Relaxed point defects in TaO (Pm-3m)

Each is one defect in a periodic cell, named by the atoms that it adds and removes. Nearby atoms may have rearranged, and its site needn't be the most stable one. Unless it was free, the lattice is the bulk crystal's, which may come from another functional.

One O vacancy (O26Ta27), relaxed in r2SCAN:
53
Lattice="0 -4.2082 -8.4163 -8.4163 0 4.2082 -4.2082 8.4163 0" pbc="T T T"
Ta -4.194 -2.117 -6.293
Ta -6.311 -0.006 -6.294
O -4.208 0 -6.312
Ta -2.106 0.006 -6.331
Ta -4.223 2.117 -6.331
Ta -6.312 4.208 -6.312
O -4.229 4.208 -6.25
Ta -6.311 -2.241 -4.208
Ta -2.104 -2.09 -4.215
O -8.438 -2.043 -4.21
O -4.184 -2.045 -4.206
O -6.299 -0.005 -4.207
O -2.106 0.018 -4.222
O -8.395 2.043 -4.206
Ta -6.313 2.091 -4.206
O -4.204 2.103 -4.214
Ta -10.521 2.241 -4.208
O -6.317 4.212 -4.2
Ta -10.52 4.213 -2.232
Ta -8.429 -2.118 -2.118
O -8.418 0 -2.1
Ta -6.312 -0.007 -2.114
O -4.208 -0.006 -2.102
Ta -2.102 0.01 -2.116
Ta -8.396 2.116 -2.115
Ta -4.208 2.104 -2.104
Ta -6.314 4.198 -2.092
O -4.209 4.214 -2.106
Ta -8.409 6.292 -2.116
Ta -4.215 6.332 -2.092
O -8.392 4.204 -2.04
O -8.415 -2.1 -0.001
O -6.309 -0.009 -0.009
O -2.1 -0.004 -0.008
Ta -10.519 2.132 0.005
O -8.416 2.104 0
Ta -6.314 2.076 -0.005
O -4.212 2.105 0.006
Ta -2.103 2.117 -0.002
O -10.523 4.217 0.009
O -6.31 4.19 0.013
O -2.118 4.214 -0.001
Ta -10.52 6.312 0
O -8.417 6.308 0.001
Ta -6.312 6.298 0.007
O -4.232 6.253 -0.002
O -8.44 0.004 2.04
O -4.187 0.001 2.042
Ta -8.436 2.092 2.115
Ta -10.52 4.215 2.114
O -8.415 4.208 2.1
Ta -8.403 6.326 2.118
Ta -6.313 -0.005 2.232
